Relaxed point defects in LaTmO3 (Pnma)

Each is one defect in a periodic cell, named by the atoms that it adds and removes. Nearby atoms may have rearranged, and its site needn't be the most stable one. Unless it was free, the lattice is the bulk crystal's, which may come from another functional.

Tm in place of one O atom (La16O47Tm17, charge +3), loosely relaxed in r2SCAN:
80
Lattice="0 0 11.656 -6.0173 -8.3924 5.828 6.0173 -8.3924 5.828" pbc="T T T"
La -0.312 -2.278 3.008
O 1.138 -3.792 4.084
O -1.851 -3.677 4.754
O -0.358 -6.294 5.196
Tm -0.04 -8.361 5.882
La -2.798 -6.294 5.899
La 3.384 -6.292 5.87
Tm -0.042 -4.228 5.885
O 0.346 -2.138 6.586
O -4.242 -7.873 6.929
O 1.872 -7.84 6.978
O 1.87 -4.746 6.981
O 4.832 -7.841 7.522
O -1.265 -7.743 7.755
O -1.265 -4.851 7.756
O -2.689 -10.548 7.963
O 3.337 -10.54 8.013
La 0.954 -6.297 8.536
Tm -3.255 -8.658 8.635
Tm 3.151 -8.497 8.707
Tm 2.959 -12.577 8.824
La -0.269 -10.397 8.83
La -0.266 -2.185 8.833
Tm -1.652 -6.296 9.324
O 3.045 -6.294 9.384
O 1.194 -11.902 9.904
O -4.864 -9.12 9.917
O 1.238 -8.815 9.855
O 1.241 -3.768 9.86
O -1.93 -8.559 10.443
O -1.931 -4.036 10.443
O -1.819 -11.907 10.472
O 4.254 -9.017 10.47
O -0.317 -14.685 10.907
O -0.203 -6.295 10.869
La 2.669 -10.411 11.506
Tm -0.02 -12.531 11.62
La -3.314 -10.432 11.585
Tm -0.021 -0.055 11.621
Tm 5.995 -8.417 11.652
Tm -0.014 -8.343 11.665
Tm -0.012 -4.247 11.664
La 3.32 -6.297 11.796
La -2.821 -6.293 12.107
O 0.266 -10.433 12.346
O 0.264 -2.154 12.343
O 1.774 -13.108 12.758
O 1.799 -7.842 12.804
O 1.792 -4.752 12.811
O -4.27 -7.876 12.876
O -1.185 -13.134 13.35
O 4.766 -7.816 13.366
O -1.22 -7.817 13.453
O -1.221 -4.765 13.454
O -2.681 -10.439 13.841
O 3.331 -10.435 13.791
La 0.155 -14.685 14.472
Tm -2.868 -12.483 14.535
Tm 2.766 -12.324 14.464
Tm -3.055 -8.402 14.649
Tm 3.009 -8.384 14.574
La 0.317 -6.294 14.57
Tm 3.009 -4.207 14.573
La -0.313 -10.317 14.667
O -3.377 -6.294 15.246
O 2.774 -6.296 15.269
O 1.155 -11.867 15.745
O -4.823 -9.07 15.729
O 1.135 -8.798 15.734
O -1.761 -11.962 16.296
O 4.198 -9.079 16.302
O -1.85 -8.913 16.407
O -0.259 -14.687 16.782
La -3.347 -10.564 17.333
La 2.705 -10.554 17.415
Tm -0.023 -12.564 17.481
O 0.346 -10.45 18.241
O 1.744 -13.102 18.71
O -1.255 -13.169 19.191
La 0.202 -14.687 20.274

Tm in place of one O atom (La16O47Tm17, charge +5), relaxed in r2SCAN:
80
Lattice="0 0 11.656 -6.0173 -8.3924 5.828 6.0173 -8.3924 5.828" pbc="T T T"
La -0.305 -2.251 3.016
O 1.119 -3.83 4.052
O -1.872 -3.661 4.807
O -0.368 -6.294 5.257
La 3.384 -6.292 5.848
Tm -0.054 -8.389 5.863
La -2.792 -6.294 5.902
Tm -0.056 -4.2 5.866
O 0.382 -2.118 6.504
O 1.854 -7.859 6.942
O 1.852 -4.727 6.946
O -4.297 -7.753 7.111
O 4.752 -7.833 7.478
O -1.301 -7.71 7.806
O -1.297 -4.871 7.808
O -2.618 -10.588 7.918
O 3.3 -10.535 8.035
La 0.867 -6.296 8.363
Tm -3.171 -8.748 8.584
La -0.151 -10.571 8.738
Tm 3.095 -8.475 8.705
La -0.152 -2.025 8.744
Tm 2.992 -12.556 8.872
O 2.952 -6.296 9.355
Tm -1.699 -6.287 9.513
O 1.181 -8.917 9.841
O 1.186 -3.675 9.846
O -4.817 -9.119 9.889
O 1.237 -11.972 9.975
O -1.778 -11.851 10.439
O 4.257 -8.953 10.446
O -2.188 -8.151 10.537
O -2.176 -4.419 10.534
O -0.066 -6.295 10.732
O -0.299 -14.687 10.944
La 2.673 -10.341 11.474
Tm -0.027 -12.518 11.647
La -3.328 -10.419 11.611
Tm -0.026 -0.072 11.648
Tm 0.013 -8.329 11.66
Tm 0.013 -4.259 11.663
La 3.32 -6.292 11.757
O 0.265 -10.422 12.36
La -2.796 -6.299 12.369
O 0.263 -2.167 12.362
O 1.813 -7.856 12.747
O 1.809 -4.734 12.757
O 1.723 -13.228 12.938
O -4.314 -7.918 12.965
O -1.264 -13.149 13.307
O 4.785 -7.811 13.342
O -1.183 -7.828 13.474
O -1.183 -4.759 13.474
O 3.399 -10.388 13.736
O -2.717 -10.446 13.861
La 0.074 -14.687 14.361
Tm 2.846 -12.227 14.407
Tm -2.922 -12.506 14.533
Tm 3.023 -8.377 14.557
La 0.347 -6.295 14.627
La -0.307 -10.337 14.671
Tm -3.027 -8.428 14.702
O -3.293 -6.296 15.2
O 2.802 -6.295 15.236
O 1.202 -11.866 15.713
O 1.115 -8.752 15.699
O -4.778 -9.017 15.807
O -1.756 -12.027 16.27
O 4.237 -9.135 16.266
O -1.871 -8.933 16.463
O -0.123 -14.688 16.703
La -3.34 -10.642 17.306
Tm 0.007 -16.767 17.434
Tm 0.01 -12.609 17.431
La 2.696 -10.572 17.442
O 0.384 -10.471 18.154
O 1.706 -13.062 18.79
O -1.23 -13.161 19.172
La 0.197 -14.684 20.298
Tm -2.995 -12.605 20.388

Tm in place of one O atom (La16O47Tm17, charge -1), loosely relaxed in r2SCAN:
80
Lattice="0 0 11.656 -6.0173 -8.3924 5.828 6.0173 -8.3924 5.828" pbc="T T T"
Tm -2.976 -4.209 2.926
La -0.267 -2.242 2.996
O 1.235 -3.643 4.161
O -1.876 -3.659 4.758
O -0.299 -6.322 5.123
La 3.334 -6.277 5.859
Tm -0.052 -4.233 5.891
La -2.749 -6.28 5.971
O 0.291 -2.154 6.599
O 2.094 -8.117 6.705
O -4.248 -7.836 6.96
O 1.856 -4.723 6.951
O 4.874 -7.785 7.539
O -1.422 -4.833 7.509
O -1.258 -7.824 7.662
O -2.72 -10.54 8.03
O 3.365 -10.535 7.986
La 0.838 -6.729 8.357
Tm -3.165 -8.542 8.667
Tm 3.18 -8.492 8.678
Tm 2.968 -4.176 8.767
La -0.317 -10.442 8.868
La -0.269 -2.114 8.915
O 3.135 -6.336 9.374
Tm -1.363 -6.159 9.378
O 1.287 -8.933 9.844
O 1.198 -12 9.863
O -4.789 -8.976 10.001
O 1.325 -3.428 10.043
O -1.729 -3.671 10.323
O -1.836 -12 10.478
O 4.26 -9.02 10.459
O -1.882 -8.8 10.48
O -0.345 -14.664 10.901
La 2.632 -10.44 11.459
Tm -0.033 -12.55 11.609
La -3.339 -10.505 11.588
Tm -0.046 -8.244 11.602
Tm -0.004 -0.006 11.642
Tm 5.937 -8.486 11.696
La -3.24 -6.399 11.692
O -0.967 -6.237 11.699
La 3.318 -6.242 11.702
Tm -0.036 -4.244 11.667
O 0.266 -10.441 12.24
O 0.267 -2.085 12.359
O 1.81 -7.78 12.733
O 1.698 -13.133 12.791
O 1.829 -4.733 12.77
O -4.323 -7.989 12.923
O -1.2 -13.003 13.401
O 4.753 -7.751 13.376
O 3.302 -10.402 13.739
O -1.02 -8.172 13.669
O -0.947 -4.416 13.737
O -2.748 -10.498 13.887
Tm 2.841 -12.372 14.445
La 0.228 -6.313 14.427
La 0.147 -14.596 14.483
La -0.346 -10.414 14.526
Tm 2.971 -8.367 14.517
Tm -2.996 -8.392 14.623
Tm 2.983 -4.221 14.569
O -3.282 -6.292 15.236
O 2.653 -6.299 15.273
O 1.168 -11.991 15.744
O 1.187 -8.983 15.698
O -4.82 -8.909 15.734
O 4.237 -8.975 16.238
O -1.831 -12.115 16.368
O -1.862 -8.961 16.416
O -0.056 -14.694 16.858
La -3.356 -10.537 17.365
La 2.705 -10.424 17.375
Tm -0.034 -8.42 17.435
Tm -0.031 -12.512 17.512
O 0.296 -10.462 18.253
O 1.777 -13.074 18.681
O -1.2 -13.134 19.27
La 0.263 -14.691 20.291

Tm in place of one O atom (La16O47Tm17, charge -3), loosely relaxed in r2SCAN:
80
Lattice="0 0 11.656 -6.0173 -8.3924 5.828 6.0173 -8.3924 5.828" pbc="T T T"
Tm -2.968 -4.196 2.955
La -0.25 -2.288 3.028
O 1.207 -3.735 4.158
O -1.786 -3.558 4.695
O -0.246 -6.318 5.203
La 3.319 -6.343 5.844
Tm -0.017 -0.097 5.868
La -2.776 -6.377 5.993
Tm -0.065 -4.241 5.993
O 2.112 -8.347 6.566
O 0.306 -2.151 6.616
O -4.069 -8.172 6.809
O 1.995 -4.629 6.813
O -1.684 -4.788 7.357
O 4.922 -7.747 7.515
O -1.185 -7.75 7.722
O 3.412 -10.563 7.986
O -2.708 -10.551 8.109
La 1.171 -6.659 8.221
Tm 3.239 -8.507 8.607
Tm -3.117 -8.501 8.74
La -0.3 -10.396 8.949
Tm 2.791 -4.122 8.857
La -0.342 -2.052 8.901
Tm -1.172 -5.96 9.234
O 3.369 -6.278 9.354
O 1.256 -11.957 9.945
O 1.339 -8.877 9.854
O -4.733 -9.081 10.027
O 1.326 -3.123 10.149
O -1.767 -3.777 10.25
O -1.756 -8.98 10.432
O -1.805 -12.057 10.464
O 4.287 -8.918 10.477
O -0.353 -14.676 10.926
La 2.658 -10.355 11.436
O -1.035 -6.257 11.505
Tm -0.032 -12.555 11.64
La -3.326 -10.619 11.599
Tm -0.045 -8.199 11.607
La -3.313 -6.203 11.583
Tm 0.022 -4.258 11.624
La 3.278 -6.282 11.692
Tm 0.006 -0.041 11.653
O 0.297 -10.441 12.252
O 0.218 -2.101 12.389
O 1.847 -7.847 12.715
O -4.218 -7.899 12.821
O 1.799 -4.748 12.82
O 1.551 -13.323 12.857
O -1.229 -12.773 13.465
O 4.831 -7.948 13.476
O -1.004 -8.133 13.649
O 3.211 -10.445 13.749
O -0.977 -4.492 13.683
O -2.812 -10.454 13.915
Tm 2.708 -12.406 14.398
La -0.424 -10.442 14.518
Tm 2.928 -8.42 14.541
La 0.225 -6.285 14.509
La -0.106 -14.438 14.612
Tm -3.001 -8.365 14.575
Tm 2.99 -4.25 14.576
O 2.62 -6.351 15.239
O -3.261 -6.265 15.229
O -4.96 -8.651 15.573
O 1.143 -9.053 15.669
O 1.061 -12.121 15.759
O 4.222 -9.031 16.258
O -1.877 -12.11 16.394
O -1.865 -8.897 16.388
O -0.073 -14.687 16.989
La 2.667 -10.495 17.41
La -3.311 -10.439 17.474
Tm -0.009 -8.448 17.475
Tm -0.122 -12.492 17.593
O 0.166 -10.47 18.289
O 1.794 -12.901 18.662
O -1.247 -13.25 19.29
La 0.262 -14.802 20.345

Tm in place of one O atom (La16O47Tm17, charge +2, atomic moments summing to 0.9 μB), loosely relaxed in r2SCAN:
80
Lattice="0 0 11.656 -6.0173 -8.3924 5.828 6.0173 -8.3924 5.828" pbc="T T T"
La -0.321 -2.261 3.004
O 1.136 -3.782 4.063
O -1.843 -3.656 4.742
O -0.333 -6.294 5.214
Tm -0.041 -8.381 5.869
La 3.384 -6.294 5.876
Tm -0.041 -4.208 5.873
La -2.775 -6.292 5.987
O 0.345 -2.126 6.57
O -4.223 -7.96 6.859
O 1.89 -7.872 6.94
O 1.889 -4.715 6.944
O 4.839 -7.846 7.531
O -1.203 -7.782 7.764
O -1.201 -4.812 7.765
O -2.693 -10.535 7.967
O 3.324 -10.537 8.018
La 0.867 -6.296 8.436
Tm -3.24 -8.612 8.624
Tm 3.133 -8.477 8.717
Tm 2.956 -12.593 8.836
La -0.275 -10.385 8.821
La -0.271 -2.199 8.823
Tm -1.654 -6.301 9.423
O 2.99 -6.294 9.377
O 1.176 -11.904 9.885
O -4.863 -9.092 9.905
O 1.239 -8.849 9.868
O 1.243 -3.735 9.873
O -1.825 -11.889 10.467
O 4.243 -9.015 10.474
O -1.917 -8.545 10.456
O -1.918 -4.045 10.458
O -0.335 -14.685 10.911
O -0.143 -6.293 10.921
La 2.655 -10.432 11.514
Tm -0.031 -12.524 11.608
La -3.313 -10.419 11.591
Tm 5.988 -8.41 11.648
Tm -0.032 -0.062 11.611
Tm -0.004 -8.342 11.674
Tm -0.005 -4.247 11.674
La 3.29 -6.294 11.771
La -2.814 -6.295 12.127
O 0.241 -10.434 12.345
O 0.242 -2.153 12.342
O 1.799 -13.009 12.681
O 1.813 -7.853 12.805
O 1.807 -4.739 12.811
O -4.282 -7.886 12.886
O -1.177 -13.13 13.358
O 4.767 -7.815 13.367
O -1.199 -7.84 13.486
O -1.2 -4.744 13.487
O -2.695 -10.442 13.848
O 3.329 -10.447 13.798
La 0.182 -14.685 14.47
Tm -2.885 -12.504 14.544
Tm 2.783 -12.372 14.454
Tm 3.012 -8.391 14.57
La 0.325 -6.294 14.58
La -0.322 -10.335 14.662
Tm -3.059 -8.387 14.664
O -3.398 -6.294 15.287
O 2.775 -6.295 15.274
O 1.155 -11.894 15.731
O -4.841 -9.071 15.713
O 1.132 -8.806 15.713
O -1.772 -11.967 16.299
O 4.191 -9.093 16.298
O -1.845 -8.934 16.399
O -0.281 -14.687 16.767
La -3.363 -10.549 17.339
La 2.706 -10.565 17.42
Tm -0.029 -12.572 17.476
O 0.346 -10.462 18.224
O 1.733 -13.093 18.717
O -1.253 -13.169 19.192
La 0.203 -14.688 20.278
Tm -3.005 -12.591 20.398

Tm in place of one O atom (La16O47Tm17, charge +4, atomic moments summing to 0.7 μB), relaxed in r2SCAN:
80
Lattice="0 0 11.656 -6.0173 -8.3924 5.828 6.0173 -8.3924 5.828" pbc="T T T"
La -0.306 -2.26 3.01
O 1.113 -3.826 4.054
O -1.87 -3.67 4.788
O -0.362 -6.293 5.232
Tm -0.047 -8.38 5.869
La -2.791 -6.295 5.899
La 3.382 -6.29 5.867
Tm -0.051 -4.208 5.872
O 0.37 -2.125 6.543
O -4.284 -7.803 7.023
O 1.854 -7.842 6.965
O 1.852 -4.74 6.969
O 4.791 -7.827 7.502
O -1.292 -7.709 7.781
O -1.291 -4.877 7.782
O -2.659 -10.563 7.946
O 3.322 -10.536 8.029
La 0.885 -6.295 8.436
Tm -3.206 -8.7 8.608
Tm 3.122 -8.478 8.706
Tm 2.979 -12.567 8.85
La -0.205 -10.499 8.776
La -0.207 -2.096 8.782
Tm -1.704 -6.29 9.441
O 2.961 -6.295 9.374
O 1.211 -8.887 9.847
O 1.207 -11.954 9.931
O -4.835 -9.111 9.904
O 1.215 -3.703 9.851
O -1.807 -11.873 10.463
O 4.253 -8.985 10.459
O -2.027 -8.344 10.495
O -2.02 -4.235 10.489
O -0.121 -6.295 10.807
O -0.315 -14.687 10.922
La 2.664 -10.367 11.487
Tm -0.028 -12.526 11.635
La -3.312 -10.402 11.602
Tm 6.007 -8.388 11.626
Tm -0.029 -0.063 11.635
Tm -0.001 -8.335 11.653
Tm 0.001 -4.254 11.655
La 3.312 -6.294 11.771
La -2.785 -6.299 12.25
O 0.26 -10.431 12.352
O 0.256 -2.158 12.352
O 1.824 -7.864 12.764
O 1.821 -4.724 12.771
O 1.733 -13.181 12.85
O -4.275 -7.901 12.906
O -1.225 -13.152 13.331
O 4.791 -7.829 13.371
O -1.2 -7.821 13.465
O -1.2 -4.766 13.465
O 3.358 -10.415 13.766
O -2.694 -10.444 13.854
La 0.148 -14.687 14.405
Tm 2.812 -12.277 14.431
Tm -2.895 -12.502 14.535
Tm 3.017 -8.378 14.569
La 0.336 -6.297 14.608
Tm 3.016 -4.211 14.571
La -0.307 -10.329 14.666
Tm -3.04 -8.417 14.679
O -3.329 -6.296 15.213
O 2.789 -6.295 15.252
O 1.183 -11.872 15.728
O 1.106 -8.753 15.7
O -4.81 -9.03 15.76
O -1.76 -11.995 16.285
O 4.209 -9.116 16.291
O -1.87 -8.921 16.444
O -0.227 -14.687 16.744
La -3.348 -10.615 17.321
La 2.712 -10.59 17.435
Tm -0.007 -12.595 17.452
O 0.373 -10.463 18.194
O 1.745 -13.078 18.733
O -1.223 -13.145 19.2
La 0.204 -14.685 20.292

Tm in place of one O atom (La16O47Tm17, charge -2, atomic moments summing to 0.7 μB), relaxed in r2SCAN:
80
Lattice="0 0 11.656 -6.0173 -8.3924 5.828 6.0173 -8.3924 5.828" pbc="T T T"
Tm -2.976 -4.184 2.959
La -0.254 -2.27 3.011
O 1.204 -3.723 4.145
O -1.794 -3.551 4.698
O -0.256 -6.317 5.187
La 3.307 -6.297 5.853
Tm -0.074 -4.227 5.945
Tm -0.013 -0.094 5.866
La -2.766 -6.377 5.981
O 2.12 -8.285 6.597
O 0.304 -2.147 6.618
O -4.084 -8.145 6.817
O 1.931 -4.634 6.867
O -1.613 -4.804 7.389
O 4.914 -7.735 7.526
O -1.188 -7.779 7.709
O 3.402 -10.534 8
O -2.71 -10.558 8.081
La 1.063 -6.693 8.261
Tm 3.228 -8.483 8.627
Tm -3.126 -8.523 8.725
Tm 2.842 -4.124 8.837
La -0.303 -10.403 8.933
La -0.333 -2.048 8.902
Tm -1.222 -6.025 9.267
O 3.321 -6.28 9.373
O 1.247 -11.952 9.939
O 1.328 -8.874 9.856
O -4.74 -9.075 10.019
O 1.319 -3.205 10.11
O -1.775 -3.789 10.271
O -1.764 -8.977 10.427
O -1.82 -12.069 10.473
O 4.285 -8.914 10.474
O -0.365 -14.675 10.917
La 2.658 -10.351 11.441
Tm -0.022 -12.563 11.633
La -3.325 -10.603 11.593
Tm -0.048 -8.231 11.62
O -0.995 -6.267 11.557
La -3.273 -6.199 11.628
Tm 0.004 -4.248 11.634
La 3.313 -6.29 11.713
Tm -0.007 -0.021 11.651
O 0.296 -10.452 12.259
O 0.215 -2.099 12.362
O 1.848 -7.847 12.714
O -4.224 -7.893 12.833
O 1.796 -4.77 12.8
O 1.578 -13.322 12.854
O -1.233 -12.818 13.447
O 4.818 -7.92 13.458
O 3.233 -10.44 13.748
O -0.999 -8.147 13.662
O -0.986 -4.469 13.682
O -2.795 -10.458 13.907
Tm 2.741 -12.401 14.397
La -0.405 -10.449 14.522
Tm 2.932 -8.413 14.546
La 0.222 -6.279 14.482
La -0.069 -14.449 14.607
Tm -2.997 -8.367 14.577
Tm 2.988 -4.249 14.566
O -3.262 -6.262 15.23
O 2.623 -6.344 15.252
O -4.944 -8.688 15.591
O 1.075 -12.126 15.741
O 1.157 -9.062 15.684
O 4.224 -9.035 16.253
O -1.862 -12.088 16.381
O -1.873 -8.89 16.401
O -0.072 -14.684 16.977
La 2.679 -10.483 17.415
La -3.335 -10.441 17.444
Tm -0.011 -8.446 17.452
Tm -0.107 -12.486 17.578
O 0.201 -10.461 18.281
O 1.794 -12.9 18.666
O -1.243 -13.241 19.277
La 0.261 -14.79 20.336

Tm in place of one O atom (La16O47Tm17, charge -4, atomic moments summing to 0.7 μB), loosely relaxed in r2SCAN:
80
Lattice="0 0 11.656 -6.0173 -8.3924 5.828 6.0173 -8.3924 5.828" pbc="T T T"
Tm -2.972 -4.196 2.968
La -0.249 -2.321 3.041
O 1.198 -3.786 4.147
O -1.792 -3.553 4.697
O -0.516 -6.299 4.981
Tm 0.016 -8.341 5.819
La 3.27 -6.331 5.908
Tm 0.002 -0.106 5.871
La -2.808 -6.373 5.962
Tm -0.032 -4.347 5.997
O 2.137 -8.397 6.605
O 0.283 -2.177 6.595
O -4.079 -8.174 6.812
O 2.049 -4.51 6.815
O -1.681 -4.792 7.354
O 4.948 -7.761 7.538
O -1.208 -7.741 7.691
O 3.415 -10.568 8.013
O -2.719 -10.558 8.109
La 1.24 -6.683 8.297
Tm 3.271 -8.514 8.625
Tm -3.123 -8.504 8.741
La -0.288 -10.38 8.92
Tm 2.807 -4.114 8.862
La -0.335 -2.07 8.88
Tm -1.154 -5.973 9.21
O 3.474 -6.244 9.392
O 1.241 -11.963 9.945
O 1.349 -8.929 9.877
O -4.735 -9.114 10.024
O -1.757 -3.795 10.247
O 1.338 -3.108 10.153
O -1.741 -8.987 10.406
O -1.808 -12.054 10.462
O 4.278 -8.89 10.519
O -0.361 -14.681 10.937
La 2.663 -10.369 11.448
O -1.024 -6.271 11.496
Tm -0.045 -12.55 11.644
La -3.336 -10.644 11.62
Tm -0.043 -8.223 11.597
La -3.299 -6.167 11.592
Tm 0.037 -4.255 11.605
La 3.299 -6.309 11.7
Tm -0.01 -0.05 11.652
O 0.298 -10.447 12.276
O 0.218 -2.11 12.398
O 1.854 -7.867 12.716
O -4.202 -7.891 12.805
O 1.796 -4.768 12.82
O 1.554 -13.305 12.855
O -1.207 -12.748 13.489
O 4.838 -7.964 13.478
O -1.018 -8.145 13.628
O -1.007 -4.495 13.647
O 3.209 -10.449 13.767
O -2.812 -10.435 13.925
Tm 2.719 -12.412 14.401
La 0.233 -6.289 14.439
La -0.428 -10.433 14.546
La -0.098 -14.433 14.625
Tm -3.001 -8.354 14.574
Tm 2.933 -8.42 14.559
Tm 2.992 -4.261 14.581
O 2.629 -6.358 15.244
O -3.354 -6.261 15.201
O -4.965 -8.657 15.571
O 1.14 -9.018 15.675
O 1.081 -12.125 15.772
O 4.226 -9.06 16.257
O -1.853 -12.056 16.386
O -1.869 -8.879 16.39
O -0.056 -14.68 17.009
La 2.655 -10.494 17.434
La -3.295 -10.415 17.471
Tm -0.124 -12.473 17.592
O 0.137 -10.43 18.251
O 1.79 -12.858 18.662
O -1.25 -13.247 19.28
La 0.247 -14.802 20.359
